Relaxed structures from a DFT study of the asymmetric 90° grain boundary (1 0 -3)/(-5 3 6) in Os2Al3-type Ru2Al3

They can include metastable forms and reference structures, such as a clean host or a free molecule. Learned potentials proposed many of the starting structures, and made any amorphous part.

A form of the boundary (183 Al and 122 Ru atoms), relaxed in r2SCAN:
305
Lattice="9.6763 0 -0.0044 2.2017 13.5443 0.01 -2.8563 1.9053 32.1644" pbc="T T T"
Al 8.332 0.146 0.184
Al 6.85 2.868 0.209
Al 5.356 5.566 0.203
Al 3.856 8.27 0.177
Al 2.352 10.987 0.173
Ru 5.94 0.613 0.819
Ru 4.453 3.312 0.847
Ru 2.968 6.009 0.825
Ru 1.458 8.721 0.806
Ru 9.627 11.438 0.787
Al 3.378 0.953 1.344
Al 1.885 3.662 1.333
Al 10.053 6.382 1.323
Al 8.553 9.089 1.313
Al 7.059 11.801 1.305
Ru 5.981 9.438 1.748
Ru 0.811 1.33 1.78
Ru 8.975 4.027 1.789
Ru 7.472 6.735 1.782
Ru 4.484 12.151 1.751
Al 8.062 1.768 2.349
Al 5.069 7.147 2.336
Al 3.557 9.874 2.296
Al 2.076 12.622 2.306
Al 6.566 4.469 2.368
Al 10.591 10.214 2.741
Al 9.103 12.914 2.747
Al 5.401 2.092 2.808
Al 3.926 4.754 2.823
Al 2.428 7.473 2.786
Ru 8.213 10.672 3.431
Ru 3.018 2.516 3.528
Ru 1.523 5.211 3.455
Ru 9.69 7.946 3.47
Ru 6.733 13.366 3.474
Al 5.607 11.043 3.809
Al 0.43 2.852 3.935
Al 8.591 5.597 3.908
Al 7.114 8.268 3.882
Al 4.143 13.701 3.904
Ru 4.482 8.61 4.243
Ru 2.979 11.35 4.231
Ru 9.036 0.533 4.282
Ru 7.496 3.213 4.34
Ru 6.017 5.91 4.366
Al 6.6 0.966 4.876
Al 3.627 6.326 4.944
Al 2.033 9.076 4.851
Al 10.281 11.807 4.85
Al 5.067 3.628 5.048
Al 0.987 6.658 5.426
Al 3.989 1.2 5.527
Al 2.406 4.002 5.482
Al 9.112 9.505 5.46
Al 7.702 12.173 5.592
Ru 6.64 9.885 5.85
Ru 9.668 4.451 6.039
Ru 5.221 12.486 6.022
Ru 1.579 1.691 6.147
Al 4.094 10.231 6.119
Ru 8.205 7.104 6.212
Al 5.626 7.588 6.299
Al 2.634 12.953 6.319
Al 8.646 2.069 6.398
Al 7.1 4.646 6.39
Ru 9.782 13.291 6.75
Ru 3.06 7.866 6.812
Ru 1.604 10.583 6.854
Ru 6.076 2.296 7.007
Ru 4.643 5.258 7.088
Al 0.712 8.332 7.481
Al 3.624 2.965 7.624
Al 7.771 8.987 7.76
Al 0.946 3.23 7.903
Al 2.176 5.695 7.864
Al 5.866 10.926 8.029
Ru 8.287 11.447 8.113
Al 8.976 5.375 8.21
Al 6.133 13.548 8.214
Al 3.357 9.673 8.495
Ru 3.746 12.334 8.511
Al 1.175 12.178 8.66
Al 6.69 6.565 8.797
Al 4.281 7.186 8.883
Al 8.713 13.945 8.911
Ru -0.561 1.18 8.96
Ru 8.961 7.519 9.288
Al 1.986 1.372 9.447
Al 7.006 2.986 9.377
Ru 4.605 2.022 9.599
Ru 1.985 7.777 9.558
Ru 6.59 9.256 9.838
Ru 2.357 4.003 9.99
Al 9.263 9.92 9.962
Al -0.165 3.366 10.177
Ru 2.047 10.48 10.255
Al 5.033 4.546 10.356
Al 4.641 10.991 10.417
Al 7.216 11.699 10.393
Ru 7.668 5.106 10.545
Al 0.393 5.931 10.787
Ru 9.625 12.426 10.777
Al 2.661 12.928 10.913
Al 3.017 6.211 11.038
Ru 5.255 13.375 11.076
Ru 5.366 7.009 11.182
Al 8.078 1.216 11.38
Al 7.681 14.109 11.39
Al 7.859 7.635 11.552
Ru 0.667 8.289 11.744
Al 3.164 8.852 11.748
Ru 0.843 1.812 11.751
Al 3.449 2.326 11.921
Ru 6.073 2.931 12.071
Al 5.784 9.368 12.15
Ru 8.172 10.166 12.311
Al 8.435 3.629 12.481
Al 1.443 4.14 12.486
Al 1.1 10.698 12.572
Ru 3.714 11.176 12.683
Ru 3.853 4.792 12.766
Al 6.153 11.909 12.891
Al 6.431 5.4 12.956
Al 8.764 12.453 13.139
Ru 9.012 5.958 13.159
Ru 1.512 13.177 13.281
Al 1.698 6.682 13.41
Al 4.359 7.159 13.534
Al 4.135 13.665 13.472
Ru 6.729 14.242 13.695
Al 6.95 1.432 13.887
Ru 6.752 7.876 13.866
Al -0.08 1.899 14.123
Al 9.311 8.448 14.096
Ru 2.257 8.979 14.183
Ru 2.317 2.623 14.304
Al 4.924 3.167 14.507
Al 4.635 9.697 14.5
Al 7.276 10.23 14.644
Ru 7.494 3.741 14.741
Al 0.24 4.444 14.926
Ru 9.696 10.934 14.891
Al 2.617 11.477 15.042
Al 2.885 4.94 15.108
Ru 5.218 12.029 15.248
Ru 5.28 5.663 15.35
Al 7.617 12.747 15.522
Al 7.872 6.22 15.571
Al 10.272 13.261 15.634
Ru 0.79 6.759 15.741
Ru 3.007 13.947 15.898
Al 3.187 7.492 15.96
Al 3.403 0.966 16.081
Al 5.82 7.984 16.201
Ru 6 1.529 16.263
Ru 8.217 8.716 16.421
Al -1.265 2.215 16.528
Al 1.39 2.729 16.64
Al 1.135 9.256 16.591
Ru 3.727 9.813 16.811
Ru 3.789 3.447 16.914
Al 6.39 3.999 17.119
Al 6.122 10.536 17.054
Al 8.767 11.032 17.235
Ru -0.689 4.542 17.27
Ru 1.513 11.735 17.42
Al 1.731 5.245 17.517
Al 4.372 5.779 17.662
Al 4.083 12.309 17.655
Ru 6.69 12.853 17.858
Ru 6.75 6.497 17.979
Al 9.087 13.577 18.038
Al -0.304 7.027 18.065
Ru 2.256 7.6 18.296
Al 2.057 14.044 18.275
Ru 2.278 1.234 18.467
Al 4.648 8.317 18.628
Al 4.872 1.81 18.69
Al 7.309 8.794 18.751
Ru 7.495 2.299 18.88
Al 0.243 3.022 19.023
Ru -0.005 9.518 19.002
Al 2.576 10.076 19.205
Al 2.854 3.566 19.27
Ru 5.154 10.684 19.396
Ru 5.293 4.3 19.479
Al 7.907 4.778 19.59
Al 7.564 11.336 19.675
Al 0.573 11.847 19.68
Ru 0.835 5.31 19.85
Al 3.223 6.107 20.011
Ru 2.934 12.545 20.09
Al 5.558 13.15 20.241
Al 5.843 6.624 20.414
Ru 8.34 7.187 20.418
Ru 8.164 13.664 20.411
Al 1.148 7.841 20.61
Al 1.326 1.367 20.772
Al 0.929 14.26 20.781
Ru 3.642 8.467 20.979
Ru 3.752 2.101 21.085
Al 5.99 9.264 21.123
Al 6.346 2.548 21.249
Ru -0.618 3.05 21.385
Al 8.614 9.544 21.374
Ru 1.339 10.369 21.616
Al 4.367 4.485 21.744
Al 1.791 3.777 21.768
Al 3.974 10.93 21.806
Ru 6.96 4.996 21.907
Al 9.172 12.109 21.985
Al -0.256 5.556 22.2
Ru 6.65 11.473 22.172
Ru 2.417 6.22 22.324
Ru 7.022 7.699 22.604
Ru 4.402 13.453 22.563
Al 7.021 14.103 22.714
Al 2.001 12.489 22.785
Ru 0.046 7.956 22.874
Ru 9.569 14.296 23.201
Al 0.295 1.531 23.25
Al 4.726 8.29 23.278
Al 2.317 8.911 23.365
Al 7.832 3.298 23.501
Ru 5.261 3.142 23.65
Al 5.65 5.803 23.667
Al 2.874 1.928 23.948
Ru 0.72 4.029 24.049
Al 0.031 10.101 23.951
Al 3.141 4.549 24.133
Al 6.831 9.781 24.298
Al 8.061 12.246 24.259
Al 1.236 6.489 24.402
Al 5.384 12.51 24.537
Al 8.295 7.144 24.681
Ru 4.364 10.218 25.073
Ru 2.931 13.18 25.154
Ru 7.403 4.893 25.307
Ru 5.947 7.61 25.35
Ru -0.774 2.185 25.412
Al 6.374 2.523 25.843
Al 1.908 10.83 25.772
Al 0.361 13.407 25.764
Al 3.381 7.888 25.863
Ru 0.802 8.372 25.95
Al 4.913 5.245 26.043
Ru 7.428 13.785 26.014
Ru 3.786 2.99 26.14
Ru -0.661 11.025 26.122
Ru 2.367 5.591 26.312
Al 1.305 3.303 26.57
Al 5.018 14.276 26.634
Al -0.105 5.97 26.701
Al 8.02 8.818 26.736
Al 6.601 11.474 26.679
Al 3.94 11.848 27.114
Al 5.38 9.149 27.218
Al -1.273 3.669 27.311
Al 6.974 6.4 27.311
Al 2.407 14.51 27.285
Ru 2.99 9.566 27.795
Ru 1.512 12.263 27.821
Ru 6.028 4.126 27.93
Ru 4.525 6.866 27.919
Ru -0.029 14.943 27.879
Al 8.577 12.623 28.226
Al 4.864 1.775 28.258
Al 1.893 7.208 28.279
Al 0.416 9.879 28.253
Al 3.4 4.433 28.353
Ru 5.989 12.96 28.634
Ru 2.274 2.11 28.688
Ru 0.794 4.804 28.73
Ru -0.683 7.53 28.691
Ru 7.484 10.265 28.706
Al 5.081 10.722 29.339
Al -0.096 2.562 29.415
Al -1.584 5.261 29.421
Al 6.579 8.003 29.376
Al 3.606 13.384 29.353
Al 3.938 8.329 29.826
Al 2.441 11.007 29.793
Al 0.945 13.708 29.812
Al 6.931 2.854 29.856
Al 5.45 5.602 29.865
Ru 4.523 3.325 30.41
Ru 3.026 6.038 30.413
Ru 1.535 8.741 30.379
Ru 0.032 11.448 30.372
Ru 8.196 14.146 30.382
Al 0.454 6.387 30.849
Al -1.046 9.094 30.839
Al 7.122 11.814 30.828
Al 5.629 14.523 30.817
Al 1.948 3.675 30.856
Ru 6.039 9.466 31.337
Ru 4.554 12.164 31.314
Ru 3.067 14.863 31.343
Ru -0.62 4.038 31.375
Ru 7.549 6.755 31.355
Al 6.655 4.489 31.988
Al 5.151 7.206 31.985
Al 3.651 9.91 31.958
Al 2.157 12.607 31.952
Al 0.675 15.33 31.977

A form of the boundary (177 Al and 118 Ru atoms), relaxed in r2SCAN:
295
Lattice="9.6763 0 0.0029 2.2017 13.5443 0.0066 2.6667 1.75 31.1375" pbc="T T T"
Al 7.594 1.512 0.183
Al 6.103 4.212 0.189
Al 4.604 6.928 0.197
Al 3.1 9.626 0.193
Al 11.296 12.334 0.199
Ru 5.198 1.968 0.811
Ru 3.706 4.669 0.84
Ru 2.214 7.366 0.837
Ru 10.384 10.075 0.823
Ru 8.9 12.794 0.801
Al 2.625 2.307 1.328
Al 1.139 5.018 1.311
Al 9.307 7.736 1.309
Al 7.815 10.442 1.315
Al 6.312 13.165 1.303
Ru 9.737 2.682 1.764
Ru 8.231 5.381 1.77
Ru 6.727 8.089 1.76
Ru 5.234 10.792 1.781
Ru 3.731 13.502 1.763
Al 8.812 0.415 2.332
Al 7.315 3.112 2.319
Al 5.818 5.815 2.328
Al 4.302 8.532 2.341
Al 2.82 11.219 2.348
Al 6.164 0.726 2.742
Al 4.655 3.441 2.793
Al 3.187 6.121 2.829
Al 1.671 8.833 2.806
Al 9.85 11.559 2.77
Ru 10.447 6.557 3.447
Ru 7.451 12.045 3.416
Ru 3.781 1.173 3.471
Ru 2.266 3.858 3.508
Ru 8.946 9.299 3.458
Al 4.843 12.401 3.841
Al 1.189 1.51 3.905
Al 9.333 4.203 3.903
Al 7.852 6.957 3.872
Al 6.364 9.629 3.884
Ru 8.284 1.894 4.279
Ru 6.74 4.547 4.302
Ru 5.251 7.27 4.303
Ru 3.731 9.961 4.334
Ru 11.938 12.692 4.289
Al 5.842 2.294 4.85
Al 10.983 10.422 4.91
Al 9.549 13.167 4.874
Al 4.328 4.985 5.044
Al 2.892 7.703 4.985
Al 1.577 5.284 5.414
Al 9.948 7.981 5.392
Al 8.32 10.919 5.391
Al 3.237 2.575 5.526
Al 6.909 13.522 5.6
Ru 5.843 11.237 5.864
Ru 8.913 5.819 6.043
Ru 7.493 8.528 6.107
Ru 4.425 13.854 6.06
Ru 10.481 3.045 6.171
Al 6.406 6.08 6.174
Al 9.338 0.786 6.312
Al 7.888 3.437 6.402
Al 4.901 8.809 6.388
Al 3.301 11.531 6.361
Ru 6.833 1.118 6.756
Ru 10.548 11.937 6.881
Ru 5.268 3.548 6.969
Ru 2.294 9.162 6.971
Al 9.549 9.723 7.241
Al 2.9 4.564 7.71
Al 7.056 10.36 7.729
Al 9.867 4.606 7.913
Al 5.276 12.398 8.026
Al 3.427 1.508 8.135
Al 10.478 7.177 8.086
Ru 7.706 12.826 8.106
Ru 5.097 5.96 8.241
Al 7.773 6.623 8.2
Ru 3.203 13.975 8.479
Al 10.308 13.591 8.631
Ru 3.334 7.597 8.687
Al 5.949 1.781 8.962
Ru 8.514 2.55 9.012
Al 5.877 8.322 9.088
Ru 8.369 8.831 9.164
Al 10.883 9.549 9.349
Al 3.785 10.07 9.263
Al 1.421 2.846 9.461
Ru 4.033 3.51 9.578
Al 6.411 4.284 9.565
Ru 6.114 10.784 9.873
Al 8.804 11.31 9.883
Ru 1.658 5.462 10.023
Ru 11.394 11.859 10.048
Al 8.89 4.758 10.212
Al 4.103 12.51 10.37
Al 6.705 13.174 10.385
Al 4.323 5.954 10.607
Ru 6.934 6.516 10.579
Al 9.366 7.269 10.758
Ru 9.117 13.799 10.761
Al 9.57 0.787 10.927
Al 2.293 7.746 11.003
Ru 2.504 1.304 11.075
Ru 4.655 8.523 11.274
Al 4.898 2.026 11.405
Al 7.521 2.589 11.455
Al 7.274 9.044 11.511
Ru 9.892 9.599 11.601
Ru 9.94 3.232 11.767
Al 2.626 10.305 11.824
Al 2.851 3.793 11.922
Ru 5.457 4.337 12.151
Al 5.226 10.834 12.159
Ru 7.664 11.569 12.279
Al 10.269 12.086 12.436
Al 7.804 5.068 12.497
Al 10.485 5.572 12.504
Ru 3.178 12.629 12.673
Ru 3.187 6.279 12.82
Al 5.597 13.363 12.883
Al 5.795 6.846 12.985
Ru 8.404 7.389 13.148
Al 8.228 13.854 13.118
Ru 8.431 1.039 13.286
Al 10.801 8.097 13.419
Al 1.366 1.562 13.475
Al 3.758 8.62 13.602
Ru 3.943 2.134 13.7
Al 6.36 2.845 13.934
Ru 6.175 9.308 13.853
Al 8.772 9.879 13.991
Al 9.01 3.327 14.126
Ru 11.359 10.427 14.195
Ru 11.405 4.058 14.314
Al 4.316 4.612 14.531
Al 4.072 11.144 14.506
Al 6.74 11.652 14.608
Ru 6.892 5.178 14.757
Al 9.309 5.89 14.939
Ru 9.153 12.349 14.868
Al 11.731 12.912 15.045
Al 2.274 6.378 15.155
Ru 4.645 13.473 15.238
Ru 4.681 7.101 15.383
Al 7.047 14.18 15.504
Al 7.507 1.128 15.632
Al 7.277 7.654 15.568
Ru 9.873 8.207 15.753
Ru 9.909 1.835 15.898
Al 12.28 8.93 15.981
Al 2.823 2.396 16.091
Al 5.245 9.418 16.197
Ru 5.401 2.959 16.268
Ru 7.662 10.13 16.378
Al 7.814 3.656 16.528
Al 10.482 4.164 16.629
Al 10.239 10.696 16.605
Ru 3.149 11.25 16.822
Ru 3.195 4.881 16.941
Al 5.544 11.981 17.01
Al 5.783 5.429 17.145
Al 8.194 12.463 17.202
Ru 8.379 6 17.283
Ru 10.611 13.174 17.436
Al 10.796 6.688 17.534
Al 3.753 7.211 17.717
Al 13.188 13.746 17.661
Ru 6.123 14.269 17.85
Al 6.326 1.454 18.018
Ru 6.15 7.919 17.988
Al 8.759 8.462 18.151
Al 8.957 1.945 18.253
Ru 11.367 9.029 18.316
Ru 11.376 2.679 18.462
Al 4.069 9.736 18.632
Al 6.75 10.24 18.639
Al 4.285 3.222 18.7
Ru 6.89 3.739 18.857
Al 9.328 4.474 18.977
Ru 9.097 10.971 18.985
Al 11.703 11.515 19.214
Al 11.928 5.003 19.312
Ru 4.614 12.076 19.369
Ru 4.662 5.709 19.535
Al 7.28 6.264 19.625
Al 7.033 12.719 19.681
Al 9.656 13.282 19.731
Ru 9.899 6.785 19.862
Al 12.261 7.562 20.133
Ru 12.05 14.004 20.061
Al 4.984 14.521 20.209
Ru 5.437 1.509 20.375
Al 5.188 8.039 20.378
Al 10.231 9.354 20.529
Ru 7.62 8.792 20.557
Al 7.85 2.134 20.751
Al 10.451 2.798 20.766
Al 5.664 10.55 20.924
Ru 3.16 3.449 21.088
Ru 3.22 9.846 21.11
Al 5.75 3.998 21.253
Ru 8.44 4.524 21.263
Al 8.143 11.024 21.57
Ru 10.521 11.798 21.558
Al 13.133 12.462 21.675
Al 3.672 5.759 21.787
Al 10.769 5.238 21.873
Ru 6.185 6.477 21.972
Al 8.677 6.986 22.048
Ru 6.04 12.758 22.123
Al 8.605 13.527 22.174
Ru 11.22 7.711 22.449
Al 4.246 1.717 22.505
Ru 11.351 1.333 22.657
Al 6.781 8.685 22.935
Ru 9.457 9.348 22.895
Ru 6.848 2.482 23.03
Al 4.076 8.131 23.05
Al 11.128 13.8 23.001
Al 9.278 2.91 23.11
Al 4.687 10.702 23.223
Al 7.498 4.948 23.407
Al 11.654 10.744 23.426
Al 5.005 5.585 23.895
Ru 12.26 6.146 24.164
Ru 9.286 11.76 24.166
Ru 4.006 3.371 24.255
Ru 7.721 14.19 24.379
Al 9.653 6.499 24.747
Al 6.666 11.871 24.734
Al 11.253 3.777 24.775
Al 5.217 14.522 24.823
Ru 7.061 6.78 25.029
Al 8.148 9.228 24.962
Ru 4.073 12.263 24.964
Ru 10.129 1.454 25.076
Ru 5.641 9.489 25.093
Ru 8.711 4.071 25.272
Al 7.645 1.786 25.536
Al 11.317 12.733 25.61
Al 6.234 4.389 25.745
Al 4.606 7.327 25.744
Al 12.977 10.024 25.722
Al 10.226 10.323 26.092
Al 3.571 4.886 26.226
Al 11.662 7.605 26.151
Al 5.005 2.141 26.262
Al 8.712 13.014 26.286
Ru 2.616 2.616 26.846
Ru 10.823 5.347 26.802
Ru 9.303 8.038 26.833
Ru 7.814 10.761 26.834
Ru 6.27 13.414 26.857
Al 5.221 11.105 27.233
Al 13.365 13.798 27.231
Al 9.711 2.907 27.295
Al 8.19 5.679 27.252
Al 6.702 8.351 27.264
Ru 12.288 11.45 27.628
Ru 7.103 3.263 27.72
Ru 5.608 6.009 27.677
Ru 4.107 8.751 27.689
Ru 10.773 14.135 27.665
Al 12.883 6.475 28.33
Al 11.367 9.187 28.306
Al 9.899 11.867 28.342
Al 4.704 3.749 28.366
Al 8.39 14.582 28.394
Al 11.734 4.089 28.788
Al 10.252 6.776 28.795
Al 8.736 9.493 28.808
Al 7.239 12.196 28.817
Al 5.742 14.893 28.804
Ru 10.823 1.806 29.373
Ru 9.32 4.516 29.355
Ru 7.827 7.219 29.376
Ru 6.323 9.927 29.366
Ru 4.817 12.626 29.372
Al 8.242 2.143 29.833
Al 6.739 4.866 29.821
Al 5.248 7.572 29.827
Al 13.415 10.29 29.825
Al 11.929 13.001 29.808
Ru 5.654 2.514 30.335
Ru 4.17 5.233 30.313
Ru 12.34 7.942 30.299
Ru 10.848 10.639 30.296
Ru 9.356 13.34 30.325
Al 3.259 2.974 30.936
Al 11.454 5.682 30.943
Al 9.95 8.38 30.939
Al 8.451 11.096 30.947
Al 6.96 13.796 30.953

A form of the boundary (180 Al and 120 Ru atoms), relaxed in r2SCAN:
300
Lattice="9.6763 0 -0.0023 2.2017 13.5443 0.0072 0.1201 0.8848 31.6249" pbc="T T T"
Al 3.497 0.149 0.185
Al 2.009 2.851 0.189
Al 10.191 5.563 0.178
Al 8.693 8.282 0.194
Al 7.193 10.994 0.179
Ru 1.1 0.599 0.829
Ru 9.296 3.304 0.818
Ru 7.798 6.017 0.814
Ru 6.304 8.736 0.806
Ru 4.796 11.445 0.814
Al 8.215 0.95 1.325
Al 6.71 3.677 1.325
Al 5.23 6.363 1.323
Al 3.717 9.099 1.304
Al 2.222 11.796 1.335
Ru 5.638 1.319 1.783
Ru 4.132 4.022 1.776
Ru 2.655 6.735 1.764
Ru 10.819 9.45 1.774
Ru 9.34 12.164 1.772
Al 3.219 1.755 2.335
Al 1.723 4.469 2.323
Al 9.916 7.162 2.322
Al 8.41 9.9 2.329
Al 6.925 12.603 2.337
Al 0.577 2.063 2.798
Al 8.754 4.782 2.768
Al 7.271 7.48 2.768
Al 5.756 10.218 2.753
Al 4.259 12.918 2.783
Ru 4.874 7.968 3.413
Ru 7.864 2.516 3.451
Ru 6.379 5.223 3.491
Ru 3.375 10.651 3.485
Ru 11.544 13.356 3.521
Al 2.262 8.333 3.838
Al 6.772 0.155 3.927
Al 5.265 2.905 3.874
Al 3.8 5.545 3.898
Al 10.453 11 3.926
Ru 4.138 0.508 4.304
Ru 2.656 3.222 4.299
Ru 1.189 5.922 4.287
Ru 9.336 8.621 4.282
Ru 7.887 11.371 4.297
Al 6.941 9.107 4.841
Al 1.71 0.901 4.946
Al 9.938 3.728 4.889
Al 8.405 6.321 4.917
Al 5.437 11.821 4.89
Al 5.776 6.815 5.426
Al 8.745 1.354 5.522
Al 7.393 3.85 5.512
Al 4.375 9.41 5.504
Al 2.8 12.052 5.481
Ru 3.327 7.166 5.874
Ru 6.265 1.709 6.006
Ru 1.888 9.788 6.133
Al 3.742 2.114 6.227
Ru 4.965 4.427 6.156
Al 10.483 7.429 6.205
Al 8.988 10.133 6.289
Ru 10.074 12.509 6.273
Al 7.488 12.97 6.347
Al 2.373 4.803 6.411
Ru 1.127 2.485 6.823
Ru 7.753 7.869 6.849
Ru 6.481 10.646 6.787
Ru 9.478 5.203 6.969
Ru 4.903 13.214 7.04
Al 7.045 5.587 7.341
Al 2.458 13.714 7.566
Al 4.474 6.236 7.756
Al 3.824 10.973 7.794
Al 7.352 0.699 7.991
Ru 5.121 8.748 7.969
Al 2.716 8.334 8.079
Al 5.395 2.416 8.275
Al 10.667 10.657 8.338
Ru 9.93 8.319 8.429
Al 2.628 1.707 8.519
Ru 7.827 3.202 8.529
Al 7.651 9.5 8.703
Ru 3.404 4.115 8.901
Al 0.795 3.729 8.961
Ru 5.822 11.244 9.286
Al 5.829 4.72 9.403
Al 8.538 5.51 9.385
Al 8.338 12.079 9.408
Ru 10.856 12.695 9.495
Ru 1.27 6.163 9.68
Al 3.708 13.054 9.745
Ru 6.388 7.168 9.776
Al 6.298 13.622 9.909
Ru 6.394 0.953 10.245
Al 3.782 6.639 10.158
Al 9.033 1.499 10.353
Al 8.744 7.847 10.472
Al 1.747 8.512 10.523
Ru 4.209 9.142 10.612
Ru 1.887 2.014 10.716
Al 4.347 2.641 10.788
Ru 9.389 10.232 10.862
Al 7.024 3.197 11.043
Al 6.732 9.723 11.13
Al 2.16 11.024 11.128
Ru 9.388 3.93 11.222
Al 2.328 4.473 11.423
Ru 4.919 4.996 11.637
Al 4.76 11.47 11.559
Al 7.313 5.748 11.801
Ru 7.189 12.213 11.794
Al 9.757 12.77 11.912
Al 9.99 6.2 12.053
Ru 2.68 13.304 12.057
Ru 2.669 6.967 12.312
Al 2.884 0.477 12.389
Al 5.254 7.528 12.429
Al 5.506 1.005 12.587
Ru 7.84 8.056 12.665
Ru 7.929 1.702 12.803
Al 10.254 8.772 12.884
Al 0.812 2.249 13.036
Al 3.218 9.32 12.99
Ru 3.437 2.82 13.17
Ru 5.625 9.982 13.343
Al 5.826 3.515 13.451
Al 8.252 10.556 13.468
Al 8.462 4.035 13.574
Ru 10.837 11.088 13.577
Ru 1.193 4.734 13.839
Al 3.556 11.817 13.909
Al 3.78 5.294 14.031
Al 6.214 12.322 14.104
Ru 6.38 5.855 14.164
Ru 8.636 13.022 14.336
Al 8.781 6.546 14.465
Al 11.216 13.575 14.503
Al 1.741 7.062 14.633
Ru 1.913 0.594 14.706
Ru 4.135 7.79 14.842
Al 4.313 1.322 14.97
Al 6.981 1.799 15.132
Al 6.727 8.315 15.073
Ru 9.328 8.888 15.203
Ru 9.379 2.533 15.394
Al 2.056 9.606 15.423
Al 2.283 3.079 15.577
Al 4.692 10.102 15.664
Ru 4.882 3.646 15.756
Ru 7.109 10.801 15.868
Al 7.299 4.345 15.96
Al 9.707 11.368 16.047
Al 9.934 4.841 16.202
Ru 2.612 11.915 16.23
Ru 2.663 5.559 16.422
Al 5.009 12.648 16.492
Al 5.264 6.132 16.551
Al 7.677 13.125 16.655
Ru 7.856 6.657 16.783
Ru 10.077 13.853 16.918
Al 10.25 7.385 16.992
Al 0.775 0.872 17.122
Al 3.21 7.901 17.16
Ru 3.355 1.425 17.289
Al 5.777 2.125 17.521
Ru 5.61 8.592 17.46
Al 8.21 9.154 17.593
Al 8.435 2.63 17.715
Ru 10.797 9.713 17.786
Ru 1.154 3.359 18.048
Al 3.528 10.412 18.051
Al 3.739 3.891 18.156
Al 6.165 10.932 18.174
Ru 6.366 4.466 18.282
Ru 8.554 11.627 18.454
Al 8.773 5.127 18.634
Al 11.178 12.198 18.589
Al 1.737 5.675 18.74
Ru 4.061 12.745 18.821
Ru 4.15 6.391 18.959
Al 6.484 13.442 19.037
Al 6.737 6.919 19.195
Al 9.107 13.971 19.236
Ru 9.322 7.48 19.312
Ru 9.311 1.143 19.567
Al 2 8.247 19.572
Al 2.234 1.677 19.712
Ru 4.802 2.234 19.831
Al 4.678 8.699 19.823
Ru 7.071 9.451 19.987
Al 7.231 2.977 20.066
Al 9.662 9.974 20.202
Ru 2.603 10.517 20.402
Al 9.831 3.423 20.497
Al 5.258 4.724 20.495
Al 4.967 11.25 20.581
Ru 2.602 4.215 20.762
Al 7.643 11.806 20.836
Ru 10.103 12.433 20.908
Ru 7.782 5.305 21.012
Al 10.244 5.935 21.102
Al 3.246 6.6 21.153
Al 2.958 12.948 21.272
Ru 5.596 13.494 21.379
Al 8.208 7.809 21.467
Al 5.692 0.825 21.715
Ru 5.603 7.279 21.849
Al 8.283 1.393 21.88
Ru 10.72 8.284 21.945
Ru 1.134 1.752 22.13
Al 3.652 2.368 22.216
Al 3.452 8.937 22.239
Al 6.162 9.727 22.221
Ru 6.169 3.203 22.338
Ru 8.587 10.332 22.723
Al 11.195 10.718 22.664
Al 4.339 4.947 22.921
Ru 4.164 11.245 23.096
Al 9.362 12.74 23.106
Ru 2.06 6.129 23.196
Al 1.324 3.791 23.287
Al 6.596 12.031 23.35
Al 9.274 6.113 23.545
Al 4.638 13.748 23.633
Ru 6.87 5.699 23.656
Al 8.167 3.474 23.83
Al 7.517 8.212 23.868
Al 9.532 0.733 24.058
Al 4.946 8.861 24.283
Ru 7.088 1.234 24.584
Ru 2.512 9.244 24.656
Ru 5.509 3.801 24.838
Ru 4.238 6.578 24.775
Ru 10.864 11.962 24.801
Al 9.617 9.644 25.213
Al 4.503 1.477 25.277
Al 3.002 4.314 25.335
Ru 1.916 1.939 25.352
Al 1.508 7.018 25.419
Al 8.249 12.333 25.398
Ru 10.103 4.66 25.491
Ru 7.025 10.021 25.469
Ru 5.725 12.738 25.618
Ru 8.664 7.281 25.75
Al 9.19 2.395 26.144
Al 7.615 5.037 26.121
Al 4.597 10.597 26.113
Al 3.246 13.094 26.102
Al 6.214 7.632 26.199
Al 6.554 2.626 26.734
Al 3.585 8.126 26.707
Al 2.053 10.719 26.736
Al 10.281 13.546 26.678
Al 5.05 5.34 26.783
Ru 4.103 3.077 27.327
Ru 2.655 5.826 27.343
Ru 10.801 8.525 27.337
Ru 9.335 11.225 27.325
Ru 7.853 13.939 27.321
Al 1.538 3.447 27.698
Al 8.19 8.902 27.727
Al 5.219 14.292 27.698
Al 9.729 6.114 27.786
Al 6.725 11.542 27.75
Ru 0.447 1.091 28.104
Ru 8.616 3.796 28.14
Ru 5.611 9.224 28.133
Ru 7.116 6.479 28.212
Ru 4.127 11.931 28.173
Al 7.731 1.529 28.841
Al 11.414 12.384 28.826
Al 6.234 4.229 28.872
Al 4.719 6.968 28.856
Al 3.237 9.666 28.857
Al 5.066 1.844 29.287
Al 3.581 4.547 29.296
Al 2.075 7.285 29.303
Al 10.268 9.978 29.301
Al 8.772 12.692 29.289
Ru 7.858 10.425 29.848
Ru 6.353 13.128 29.842
Ru 2.651 2.283 29.852
Ru 1.171 4.997 29.85
Ru 9.336 7.712 29.861
Al 9.768 2.651 30.289
Al 8.274 5.348 30.321
Al 6.76 8.084 30.302
Al 5.28 10.771 30.3
Al 3.776 13.497 30.3
Ru 7.195 3.002 30.81
Ru 5.687 5.711 30.818
Ru 4.193 8.43 30.81
Ru 2.694 11.144 30.807
Ru 10.891 13.849 30.796
Al 4.798 3.454 31.445
Al 3.298 6.165 31.431
Al 1.799 8.884 31.446
Al 9.982 11.596 31.435
Al 8.493 14.298 31.44
